Relaxed surfaces of Li4SiSb3 (Im-3m)

Miller indices refer to the conventional cell with roughly a = 6.8 Å. A slab's termination, or an adsorbate's site, needn't be the most stable one. Unless it was free, the lattice is the bulk crystal's, which may come from another functional.

A (211) slab (16 Li, 12 Sb and 4 Si atoms), relaxed in r2SCAN with the first 12 atoms held:
32
Lattice="5.8814 0 0 0 9.6043 0 0 0 25.3701" pbc="T T F"
Sb 0 0 11.299
Li 2.941 0 11.299
Si 0 4.802 11.299
Li 2.941 4.802 11.299
Li 0.98 2.401 12.685
Sb 3.921 2.401 12.685
Li 0.98 7.203 12.685
Sb 3.921 7.203 12.685
Si 1.96 0 14.071
Li 4.901 0 14.071
Sb 1.96 4.802 14.071
Li 4.901 4.802 14.071
Li 3.03 1.871 7.434
Sb 5.868 1.555 7.502
Li 5.749 4.527 8.2
Sb 2.834 4.695 8.2
Li 1.613 9.152 8.703
Si 4.504 9.483 8.972
Sb 1.195 6.608 9.69
Li 4.185 6.866 9.67
Sb 1.608 2.506 9.835
Li 4.525 2.563 9.941
Li 3.317 7.365 15.429
Sb 0.352 7.308 15.535
Sb 0.766 1.806 15.68
Li 3.657 2.064 15.7
Si 3.338 4.681 16.398
Li 0.348 4.35 16.667
Li 2.093 9.329 17.17
Sb 5.008 9.497 17.171
Sb 1.974 6.357 17.868
Li 4.812 6.673 17.936

A (211) slab (16 Li, 12 Sb and 4 Si atoms), relaxed in r2SCAN with the first 16 atoms held:
32
Lattice="5.8814 0 0 0 9.6043 0 0 0 23.9838" pbc="T T F"
Sb 0 0 9.913
Li 2.941 0 9.913
Si 0 4.802 9.913
Li 2.941 4.802 9.913
Li 0.98 2.401 11.299
Sb 3.921 2.401 11.299
Li 0.98 7.203 11.299
Sb 3.921 7.203 11.299
Si 1.96 0 12.685
Li 4.901 0 12.685
Sb 1.96 4.802 12.685
Li 4.901 4.802 12.685
Sb 0 2.401 14.071
Li 2.941 2.401 14.071
Sb 0 7.203 14.071
Li 2.941 7.203 14.071
Li 5.781 0 6.793
Si 2.965 0 7.156
Li 1.598 4.802 7.307
Sb 4.618 4.802 7.607
Sb 1.58 1.968 8.115
Sb 1.58 7.636 8.115
Li 4.431 2.202 8.482
Li 4.431 7.402 8.482
Sb 3.921 0 15.222
Li 1.116 0 15.623
Si 2.719 4.802 15.619
Li 5.538 4.802 15.699
Li 4.218 2.464 16.736
Sb 1.355 2.765 16.713
Sb 1.355 6.84 16.713
Li 4.218 7.141 16.736

A (321) slab (24 Li, 18 Sb and 6 Si atoms), relaxed in r2SCAN with the first 16 atoms held:
48
Lattice="5.8814 0 0 -1.9605 14.6708 0 0 0 24.2627" pbc="T T F"
Sb 1.96 5.764 10.77
Li 4.901 5.764 10.77
Li 0.98 13.099 10.77
Sb 3.921 13.099 10.77
Si 0 3.144 11.678
Li 2.941 3.144 11.678
Li -0.98 10.479 11.678
Sb 1.96 10.479 11.678
Li 0.98 0.524 12.585
Sb 3.921 0.524 12.585
Sb 0 7.859 12.585
Li 2.941 7.859 12.585
Li 0.98 5.24 13.493
Sb 3.921 5.24 13.493
Si 0 12.575 13.493
Li 2.941 12.575 13.493
Sb 4.342 0.572 6.391
Li 1.476 0.719 6.401
Li -0.56 8.552 7.19
Sb 2.401 8.437 7.442
Li 3.887 13.235 7.652
Si 1.208 13.54 7.831
Li 3.691 5.925 8.149
Sb 0.76 6.078 8.117
Li 1.887 11.063 8.624
Sb -0.988 10.925 8.785
Li 1.503 3.331 9.054
Sb 1.658 0.457 9.292
Li 4.599 0.7 9.289
Sb 4.5 3.407 9.448
Li 0.593 8.616 9.801
Si 3.446 8.974 9.808
Li 4.621 2.73 14.237
Li 1.105 10.118 14.294
Sb 4.054 10.115 14.349
Sb 1.596 2.704 14.462
Si 1.019 7.512 15.099
Li 1.744 0.073 15.329
Sb 4.716 0.169 15.421
Li 3.704 7.244 15.481
Sb 1.129 12.422 16.055
Li 4.147 12.356 16.115
Li 1.444 5.072 16.274
Sb 4.346 4.626 16.448
Si 3.026 2.36 16.632
Sb -0.406 9.07 16.699
Li 2.374 9.682 16.666
Li 0.123 2.364 16.863

A (110) slab (12 Li, 9 Sb and 3 Si atoms), relaxed in r2SCAN with the first 12 atoms held:
24
Lattice="5.8814 0 0 -1.9605 5.545 0 0 0 28.6864" pbc="T T F"
Li 0.98 1.386 11.942
Sb 3.921 1.386 11.942
Sb 0 4.159 11.942
Li 2.941 4.159 11.942
Si 0 0 14.343
Li 2.941 0 14.343
Li -0.98 2.773 14.343
Sb 1.96 2.773 14.343
Li 0.98 1.386 16.744
Sb 3.921 1.386 16.744
Sb 0 4.159 16.744
Li 2.941 4.159 16.744
Li 2.579 4.601 7.465
Sb -0.279 4.55 7.565
Li 2.771 0.867 9.346
Sb -0.09 0.748 9.36
Si 1.084 3.204 9.401
Li 4.168 3.304 9.585
Li 4.168 3.304 19.102
Sb -0.09 0.748 19.326
Li 2.771 0.867 19.341
Si 1.084 3.204 19.285
Sb -0.279 4.55 21.121
Li 2.579 4.601 21.221

A (310) slab (20 Li, 15 Sb and 5 Si atoms), relaxed in r2SCAN with the first 12 atoms held:
40
Lattice="6.7913 0 0 -3.3956 10.7379 0 0 0 25.0179" pbc="T T F"
Li 1.698 2.148 11.435
Li 5.093 2.148 11.435
Sb 0 7.517 11.435
Sb 3.396 7.517 11.435
Sb 0 0 12.509
Si 3.396 0 12.509
Li -1.698 5.369 12.509
Li 1.698 5.369 12.509
Sb 0 3.221 13.583
Sb 3.396 3.221 13.583
Li -1.698 8.59 13.583
Li 1.698 8.59 13.583
Sb -1.868 8.014 6.948
Sb -0.944 5.348 7.432
Li 0.324 9.596 7.388
Sb 5.946 0.294 8.064
Si 2.762 8.484 8.153
Li 1.241 2.061 8.384
Li 4.209 3.392 8.672
Li 0.86 6.875 8.772
Li 3.754 6.161 9.036
Sb 3.509 0.782 9.624
Li -1.827 9.406 9.741
Sb 1.828 4.296 9.839
Si -0.593 5.072 10.091
Li 1.757 9.517 10.475
Li 4.993 0.917 14.524
Li 1.598 0.537 14.738
Sb -0.205 6.558 14.974
Si 3.58 6.84 14.992
Li 1.934 4.797 15.5
Li 4.626 4.52 15.954
Sb -0.049 9.29 16.051
Si 0.243 2.65 16.214
Sb 3.543 9.17 16.161
Sb 2.983 2.338 16.337
Li 1.765 7.19 17.122
Li 5.443 0.736 17.234
Li -1.673 7.225 17.439
Sb 0.024 5.018 17.51
